Relaxed structures: Pnma IrGe(001) on P-4m2 Ga2AsP(001) [zincblende (100)]

3 cells of IrGe(001) on 4 of Ga2AsP(001), with [100] along [110]; the film is strained by +3.9% and −0.5% in the plane and −1.8% along its normal. The learned potential PET-MAD placed the film on the substrate, for up to three pairs of terminations. DFT then relaxed up to 6 Å on each side of the interface, with the rest of the substrate held and the rest of the film rigid, and the same atoms of each slab alone.

The interface (16 As, 32 Ga, 24 Ge, 24 Ir and 16 P atoms), relaxed in r2SCAN+rVV10:
112
Lattice="3.9122 3.9122 0 -7.8245 7.8245 0 0 0 46.08" pbc="T T F"
Ga -1.956 3.915 6.718
Ga -5.868 7.827 6.718
As 0.32 3.918 6.831
As 3.59 3.916 6.837
As -3.592 7.83 6.831
As -0.322 7.828 6.837
Ga -0.001 1.961 8.36
Ga -3.913 5.873 8.36
Ga 0.001 5.872 8.363
Ga -3.911 9.784 8.363
P -1.954 1.963 9.736
P -5.866 5.875 9.736
P -1.957 5.862 9.737
P -5.869 9.774 9.737
Ga -1.956 3.912 11.068
Ga 1.956 3.912 11.068
Ga -5.868 7.824 11.068
Ga -1.956 7.824 11.068
As 0 0 12.507
As -3.912 3.912 12.507
As 0 3.912 12.507
As -3.912 7.824 12.507
Ga 0 1.956 13.946
Ga -3.912 5.868 13.946
Ga 0 5.868 13.946
Ga -3.912 9.781 13.946
P -1.956 1.956 15.287
P 1.956 1.956 15.287
P -5.868 5.868 15.287
P -1.956 5.868 15.287
Ga -1.956 3.912 16.629
Ga 1.956 3.912 16.629
Ga -5.868 7.824 16.629
Ga -1.956 7.824 16.629
As 0 0 18.068
As -3.912 3.912 18.068
As 0 3.912 18.068
As -3.912 7.824 18.068
Ga 0 1.956 19.507
Ga -3.912 5.868 19.507
Ga 0 5.868 19.507
Ga -3.912 9.781 19.507
P -1.956 1.956 20.848
P 1.956 1.956 20.848
P -5.868 5.868 20.848
P -1.956 5.868 20.848
Ga 1.911 3.925 22.145
Ga -1.983 3.914 22.216
Ga -5.837 7.801 22.188
Ga -1.946 7.835 22.206
As 3.876 3.896 23.502
As -0.008 3.966 23.627
As -3.932 3.962 23.709
As -3.88 7.769 23.664
Ga 0.056 1.923 24.914
Ga -4.008 9.802 24.972
Ga -0.08 5.905 25.133
Ga -3.806 5.877 25.265
P 2.026 5.76 26.209
P -6.006 6.075 26.283
P -5.938 9.457 26.351
P -1.817 5.859 26.758
Ga 2.239 3.722 27.24
Ga -2.281 8.029 27.526
Ge -6.304 7.308 28.33
Ge -1.093 2.389 28.367
Ge -3.76 4.72 28.732
Ir 1.337 1.985 28.834
Ir -1.282 4.782 28.995
Ir -3.94 7.254 29.289
Ir 3.273 3.996 29.449
Ir 0.777 6.536 29.67
Ir -1.993 9.217 29.785
Ge 0.787 4.035 30.288
Ge -4.485 9.426 30.328
Ge -1.76 6.738 30.405
Ge 0.586 1.305 31.283
Ge -1.942 3.902 31.391
Ge -4.658 6.508 31.579
Ir 2.032 5.275 32.113
Ir -3.227 10.55 32.139
Ir -0.566 7.924 32.162
Ir 0.082 3.326 32.635
Ir -5.208 8.632 32.632
Ir -2.526 5.951 32.668
Ge 2.58 3.264 33.414
Ge -0.028 5.873 33.414
Ge -2.636 8.481 33.414
Ge -1.158 2.152 34.458
Ge -3.766 4.761 34.458
Ge -6.374 7.369 34.458
Ir 1.362 2.057 35.219
Ir -1.247 4.665 35.219
Ir -3.855 7.274 35.219
Ir 3.316 4.016 35.752
Ir 0.708 6.624 35.752
Ir -1.9 9.232 35.752
Ge 0.829 4.135 36.472
Ge -1.779 6.743 36.472
Ge -4.387 9.351 36.472
Ge 0.61 1.301 37.546
Ge -1.998 3.909 37.546
Ge -4.606 6.518 37.546
Ir 2.058 5.356 38.286
Ir -0.55 7.964 38.286
Ir -3.158 10.572 38.286
Ir 0.093 3.393 38.704
Ir -2.515 6.001 38.704
Ir -5.124 8.609 38.704
Ge 2.555 3.249 39.351
Ge -0.053 5.857 39.351
Ge -2.661 8.466 39.351

The strained slab of Pnma IrGe(001) alone (24 Ge and 24 Ir atoms), relaxed in r2SCAN+rVV10:
48
Lattice="3.9122 3.9122 0 -7.8245 7.8245 0 0 0 24" pbc="T T F"
Ge -3.638 4.897 6.59
Ge -1.174 2.192 6.76
Ge -6.329 7.378 6.788
Ir 1.292 2.023 7.328
Ir -1.261 4.622 7.302
Ir -3.903 7.271 7.304
Ir 3.258 3.97 7.739
Ir 0.566 6.666 7.708
Ir -1.87 9.1 7.704
Ge -4.385 9.36 8.447
Ge 0.822 4.16 8.459
Ge -1.832 6.695 8.494
Ge -2.033 3.898 9.536
Ge -4.636 6.498 9.536
Ge 0.588 1.3 9.563
Ir 2.011 5.321 10.261
Ir -0.602 7.927 10.273
Ir -3.213 10.54 10.256
Ir 0.047 3.384 10.779
Ir -2.553 5.982 10.777
Ir -5.152 8.58 10.771
Ge 2.571 3.277 11.549
Ge -0.037 5.885 11.549
Ge -2.645 8.493 11.549
Ge -1.167 2.165 12.592
Ge -3.775 4.773 12.592
Ge -6.383 7.381 12.592
Ir 1.353 2.07 13.353
Ir -1.255 4.678 13.353
Ir -3.864 7.286 13.353
Ir 3.308 4.028 13.886
Ir 0.699 6.636 13.886
Ir -1.909 9.245 13.886
Ge 0.82 4.147 14.607
Ge -1.788 6.755 14.607
Ge -4.396 9.363 14.607
Ge 0.601 1.313 15.68
Ge -2.007 3.922 15.68
Ge -4.615 6.53 15.68
Ir 2.049 5.368 16.421
Ir -0.559 7.976 16.421
Ir -3.167 10.584 16.421
Ir 0.084 3.405 16.839
Ir -2.524 6.013 16.839
Ir -5.132 8.621 16.839
Ge 2.546 3.262 17.486
Ge -0.062 5.87 17.486
Ge -2.67 8.478 17.486

The interface (16 As, 32 Ga, 24 Ge, 24 Ir and 16 P atoms), relaxed in r2SCAN+rVV10:
112
Lattice="3.9122 3.9122 0 -7.8245 7.8245 0 0 0 46.08" pbc="T T F"
Ga -0.003 5.868 6.654
Ga -3.915 9.78 6.654
P -1.734 1.958 6.768
P 1.727 1.96 6.77
P -5.646 5.87 6.768
P -2.185 5.872 6.77
Ga -1.958 3.914 8.197
Ga 1.952 3.914 8.199
Ga -5.87 7.826 8.197
Ga -1.961 7.826 8.199
As -0.003 0.003 9.659
As -3.915 3.915 9.659
As -0.002 3.91 9.661
As -3.914 7.822 9.661
Ga 0 1.956 11.084
Ga -3.912 5.868 11.084
Ga 0 5.868 11.084
Ga -3.912 9.781 11.084
P -1.956 1.956 12.426
P 1.956 1.956 12.426
P -5.868 5.868 12.426
P -1.956 5.868 12.426
Ga -1.956 3.912 13.767
Ga 1.956 3.912 13.767
Ga -5.868 7.824 13.767
Ga -1.956 7.824 13.767
As 0 0 15.206
As -3.912 3.912 15.206
As 0 3.912 15.206
As -3.912 7.824 15.206
Ga 0 1.956 16.645
Ga -3.912 5.868 16.645
Ga 0 5.868 16.645
Ga -3.912 9.781 16.645
P -1.956 1.956 17.987
P 1.956 1.956 17.987
P -5.868 5.868 17.987
P -1.956 5.868 17.987
Ga -1.956 3.912 19.328
Ga 1.956 3.912 19.328
Ga -5.868 7.824 19.328
Ga -1.956 7.824 19.328
As 0 0 20.767
As -3.912 3.912 20.767
As 0 3.912 20.767
As -3.912 7.824 20.767
Ga -0.038 1.968 22.168
Ga -3.902 5.876 22.214
Ga -0.026 5.869 22.23
Ga -3.892 9.764 22.2
P 1.92 1.968 23.441
P -1.962 1.99 23.546
P -5.843 5.845 23.56
P -1.98 5.902 23.62
Ga 1.997 3.894 24.792
Ga -5.94 7.867 24.789
Ga -2.053 3.924 24.942
Ga -1.882 7.85 25.026
As 0.045 3.843 26.202
As -4.032 8.008 26.224
As -3.943 11.307 26.262
As 0.058 7.689 26.627
Ga 0.315 1.718 27.287
Ga -4.213 5.999 27.542
Ge -4.318 9.199 28.415
Ge 0.946 4.293 28.453
Ge -1.654 6.665 28.743
Ir 3.376 3.88 28.917
Ir 0.855 6.645 29.202
Ir -1.941 9.161 29.312
Ir 1.368 2.013 29.501
Ir -1.115 4.551 29.72
Ir -3.844 7.174 29.792
Ge -1.034 2.012 30.402
Ge -6.332 7.425 30.377
Ge -3.675 4.735 30.462
Ge 2.636 3.2 31.35
Ge 0.098 5.81 31.475
Ge -2.624 8.392 31.613
Ir 0.17 3.282 32.181
Ir -2.448 5.911 32.22
Ir -5.1 8.542 32.193
Ir 2.138 5.226 32.715
Ir -0.496 7.862 32.734
Ir -3.15 10.517 32.687
Ge 0.709 1.254 33.477
Ge -1.899 3.862 33.477
Ge -4.507 6.47 33.477
Ge 0.884 4.054 34.521
Ge -1.724 6.662 34.521
Ge -4.333 9.27 34.521
Ir 3.403 3.959 35.282
Ir 0.795 6.567 35.282
Ir -1.813 9.175 35.282
Ir 1.446 2.005 35.815
Ir -1.162 4.613 35.815
Ir -3.771 7.222 35.815
Ge -1.042 2.124 36.535
Ge -3.65 4.732 36.535
Ge -6.258 7.34 36.535
Ge 2.652 3.203 37.609
Ge 0.044 5.811 37.609
Ge -2.564 8.419 37.609
Ir 0.187 3.345 38.35
Ir -2.421 5.953 38.35
Ir -5.029 8.561 38.35
Ir 2.134 5.294 38.768
Ir -0.474 7.902 38.768
Ir -3.082 10.511 38.768
Ge 0.685 1.238 39.415
Ge -1.923 3.847 39.415
Ge -4.532 6.455 39.415
